Relaxed structures: P63mc AlN(10-10) on P-3m1 La2O2Se(01-11)

4 cells of AlN(10-10) on 2 of La2O2Se(01-11), with [2-423] along [2-1-10]; the film is strained by +4.4% and +1.0% in the plane and −1.6% along its normal. The learned potential PET-MAD placed the film on the substrate, for up to three pairs of terminations. DFT then relaxed up to 6 Å on each side of the interface, with the rest of the substrate held and the rest of the film rigid, and the same atoms of each slab alone.

The interface (56 Al, 24 La, 56 N, 24 O and 12 Se atoms), relaxed in r2SCAN+rVV10:
172
Lattice="-8.148 0 0 2.037 -7.9754 0 0 0 50.4" pbc="T T F"
O -6.114 -4.675 7.422
O -2.04 -4.675 7.422
La -4.08 -5.737 7.946
La -0.006 -5.737 7.946
Se -4.076 -0.221 7.906
Se -0.002 -0.221 7.906
La -6.113 -2.572 8.332
La -2.039 -2.572 8.332
O -4.074 -3.591 9.1
O -0.001 -3.591 9.1
O -4.076 -6.259 10.289
O -0.002 -6.259 10.289
La -6.115 -7.34 11.042
La -2.041 -7.34 11.042
Se -6.113 -1.725 11.237
Se -2.039 -1.725 11.237
La -4.075 -4.112 11.404
La -0.001 -4.112 11.404
O -6.111 -5.186 12.128
O -2.037 -5.186 12.128
O -6.111 -7.814 13.454
O -2.037 -7.814 13.454
La -6.111 -0.924 14.23
La -2.037 -0.924 14.23
Se -4.074 -3.293 14.373
Se 0 -3.293 14.373
La -6.111 -5.662 14.516
La -2.037 -5.662 14.516
O -4.074 -6.747 15.292
O 0 -6.747 15.292
O -6.111 -1.4 16.618
O -2.037 -1.4 16.618
La -4.074 -2.485 17.394
La 0 -2.485 17.394
Se -6.111 -4.854 17.537
Se -2.037 -4.854 17.537
La -4.074 -7.222 17.68
La 0 -7.222 17.68
O -4.074 -0.333 18.456
O 0 -0.333 18.456
O -4.103 -2.965 19.717
O 0.001 -3.024 19.747
La -6.069 -3.988 20.498
La -2.023 -4.134 20.575
Se -4.08 -6.437 20.691
Se 0.027 -6.385 20.837
La -0.037 -0.817 20.825
La -4.106 -0.904 20.881
O -6.197 -1.884 21.535
O -2.054 -1.96 21.562
O -4.396 -3.497 22.852
O -1.901 -4.692 22.995
La -4.104 -5.631 23.56
Se -0.053 -0.051 23.662
La -2.186 -2.547 23.805
La -6.135 -2.348 24.082
La -0.087 -5.745 24.239
Se -4.122 -0.086 24.228
O -6.047 -4.874 24.677
O -0.162 -3.263 24.733
N -1.949 -5.253 26.419
Al -5.674 -4.691 26.424
N -4.526 -3.202 26.395
N 0.528 -7.141 26.512
Al -0.024 -2.744 26.458
N -7.008 -1.308 26.496
Al -3.007 -6.737 26.628
Al -2.618 -0.593 26.619
Al -5.919 -7.773 27.129
N -1.746 -2.202 27.136
N -4.738 -6.226 27.153
Al -2.911 -3.763 27.181
N 0.831 -4.235 27.295
Al -5.411 -1.786 27.302
Al -0.339 -5.723 27.365
N -4.262 -0.25 27.394
Al -4.405 -5.738 29.031
N -3.232 -4.215 29.036
Al -1.328 -1.74 29.025
N -0.173 -0.22 29.027
N -0.705 -6.205 29.146
Al -6.933 -3.738 29.072
N -5.766 -2.236 29.117
Al -1.851 -7.731 29.159
N -3.51 -7.197 29.902
Al 0.963 -6.748 29.907
N -6.027 -5.22 29.887
Al -1.612 -4.727 29.921
N -0.442 -3.207 29.881
Al -4.134 -2.762 29.913
N -2.957 -1.24 29.901
Al -6.704 -0.762 29.898
N 0.588 -7.204 31.714
Al -3.123 -6.734 31.695
N -1.958 -5.21 31.714
Al -5.669 -4.74 31.695
N -4.505 -3.216 31.714
Al -0.067 -2.747 31.695
N -7.051 -1.222 31.714
Al -2.614 -0.753 31.695
N -4.759 -6.206 32.54
N 0.843 -4.213 32.54
N -1.704 -2.219 32.54
N -4.25 -0.225 32.54
Al -5.924 -7.73 32.559
Al -0.322 -5.737 32.559
Al -2.868 -3.743 32.559
Al -5.415 -1.749 32.559
Al -1.85 -7.731 34.339
Al -4.396 -5.737 34.339
Al -6.942 -3.744 34.339
Al -1.34 -1.75 34.339
N -0.685 -6.207 34.358
N -3.231 -4.213 34.358
N -5.778 -2.219 34.358
N -0.176 -0.225 34.358
N -3.486 -7.203 35.184
Al 0.951 -6.733 35.203
N -6.032 -5.209 35.184
Al -1.595 -4.74 35.203
N -0.43 -3.216 35.184
Al -4.141 -2.746 35.203
N -2.977 -1.222 35.184
Al -6.688 -0.752 35.203
N 0.588 -7.204 37.002
Al -3.123 -6.734 36.983
N -1.958 -5.21 37.002
Al -5.669 -4.74 36.983
N -4.505 -3.216 37.002
Al -0.067 -2.747 36.983
N -7.051 -1.222 37.002
Al -2.614 -0.753 36.983
Al -5.924 -7.73 37.847
N -4.759 -6.206 37.828
Al -0.322 -5.737 37.847
N 0.843 -4.213 37.828
Al -2.868 -3.743 37.847
N -1.704 -2.219 37.828
Al -5.415 -1.749 37.847
N -4.25 -0.225 37.828
Al -1.858 -7.745 39.633
Al -4.405 -5.751 39.633
Al -6.951 -3.757 39.633
Al -1.349 -1.764 39.633
N -0.69 -6.213 39.654
N -3.236 -4.22 39.654
N -5.782 -2.226 39.654
N -0.18 -0.232 39.654
Al 0.958 -6.727 40.445
Al -1.588 -4.733 40.445
Al -4.134 -2.739 40.445
Al -6.681 -0.746 40.445
N -3.487 -7.208 40.456
N -6.034 -5.214 40.456
N -0.432 -3.22 40.456
N -2.978 -1.226 40.456
N 0.569 -7.23 42.309
Al -3.145 -6.767 42.336
N -1.977 -5.236 42.309
Al -5.691 -4.773 42.336
N -4.523 -3.242 42.309
Al -0.089 -2.779 42.336
N -7.07 -1.249 42.309
Al -2.636 -0.785 42.336
Al -5.852 -7.643 42.864
Al -0.25 -5.649 42.864
Al -2.797 -3.655 42.864
Al -5.343 -1.662 42.864
N -4.783 -6.238 43.023
N 0.819 -4.244 43.023
N -1.727 -2.251 43.023
N -4.274 -0.257 43.023

The strained slab of P63mc AlN(10-10) alone (56 Al and 56 N atoms), relaxed in r2SCAN+rVV10:
112
Lattice="-8.148 0 0 2.037 -7.9754 0 0 0 30.24" pbc="T T F"
N 0.566 -7.234 6.868
N -1.981 -5.24 6.868
N -4.527 -3.247 6.868
N -7.073 -1.253 6.868
Al -3.052 -6.644 7.028
Al -5.598 -4.65 7.028
Al 0.004 -2.656 7.028
Al -2.542 -0.662 7.028
Al -5.945 -7.763 7.549
Al -0.344 -5.769 7.549
Al -2.89 -3.776 7.549
Al -5.436 -1.782 7.549
N -4.779 -6.231 7.589
N 0.823 -4.237 7.589
N -1.723 -2.243 7.589
N -4.269 -0.249 7.589
Al -1.841 -7.722 9.439
N -0.685 -6.209 9.434
Al -4.387 -5.728 9.439
N -3.231 -4.215 9.434
Al -6.933 -3.734 9.439
N -5.777 -2.221 9.434
Al -1.331 -1.74 9.439
N -0.175 -0.227 9.434
N -3.488 -7.207 10.238
Al 0.944 -6.746 10.249
N -6.034 -5.213 10.238
Al -1.602 -4.752 10.249
N -0.432 -3.22 10.238
Al -4.148 -2.758 10.249
N -2.978 -1.226 10.238
Al -6.694 -0.764 10.249
Al -3.12 -6.733 12.044
Al -5.666 -4.739 12.044
Al -0.065 -2.745 12.044
Al -2.611 -0.751 12.044
N 0.59 -7.202 12.062
N -1.956 -5.208 12.062
N -4.502 -3.214 12.062
N -7.048 -1.22 12.062
Al -5.921 -7.729 12.908
N -4.756 -6.205 12.889
Al -0.32 -5.735 12.908
N 0.845 -4.211 12.889
Al -2.866 -3.741 12.908
N -1.701 -2.217 12.889
Al -5.412 -1.747 12.908
N -4.247 -0.223 12.889
Al -1.847 -7.73 14.688
N -0.683 -6.205 14.706
Al -4.393 -5.736 14.688
N -3.229 -4.211 14.706
Al -6.94 -3.742 14.688
N -5.775 -2.217 14.706
Al -1.338 -1.748 14.688
N -0.173 -0.223 14.706
N -3.483 -7.202 15.533
N -6.03 -5.208 15.533
N -0.428 -3.214 15.533
N -2.974 -1.22 15.533
Al 0.953 -6.732 15.552
Al -1.593 -4.738 15.552
Al -4.139 -2.744 15.552
Al -6.685 -0.75 15.552
Al -3.12 -6.733 17.332
Al -5.666 -4.739 17.332
Al -0.065 -2.745 17.332
Al -2.611 -0.751 17.332
N 0.59 -7.202 17.35
N -1.956 -5.208 17.35
N -4.502 -3.214 17.35
N -7.048 -1.22 17.35
Al -5.921 -7.729 18.196
N -4.756 -6.205 18.177
Al -0.32 -5.735 18.196
N 0.845 -4.211 18.177
Al -2.866 -3.741 18.196
N -1.701 -2.217 18.177
Al -5.412 -1.747 18.196
N -4.247 -0.223 18.177
Al -1.856 -7.744 19.982
N -0.687 -6.212 20.002
Al -4.402 -5.75 19.982
N -3.233 -4.218 20.002
Al -6.948 -3.756 19.982
N -5.779 -2.224 20.002
Al -1.347 -1.762 19.982
N -0.178 -0.23 20.002
N -3.485 -7.206 20.805
Al 0.961 -6.725 20.793
N -6.031 -5.212 20.805
Al -1.586 -4.732 20.793
N -0.43 -3.219 20.805
Al -4.132 -2.738 20.793
N -2.976 -1.225 20.805
Al -6.678 -0.744 20.793
N 0.572 -7.229 22.657
Al -3.143 -6.765 22.685
N -1.975 -5.235 22.657
Al -5.689 -4.771 22.685
N -4.521 -3.241 22.657
Al -0.087 -2.777 22.685
N -7.067 -1.247 22.657
Al -2.633 -0.783 22.685
Al -5.85 -7.642 23.212
Al -0.248 -5.648 23.212
Al -2.794 -3.654 23.212
Al -5.34 -1.66 23.212
N -4.78 -6.237 23.371
N 0.821 -4.243 23.371
N -1.725 -2.249 23.371
N -4.271 -0.255 23.371
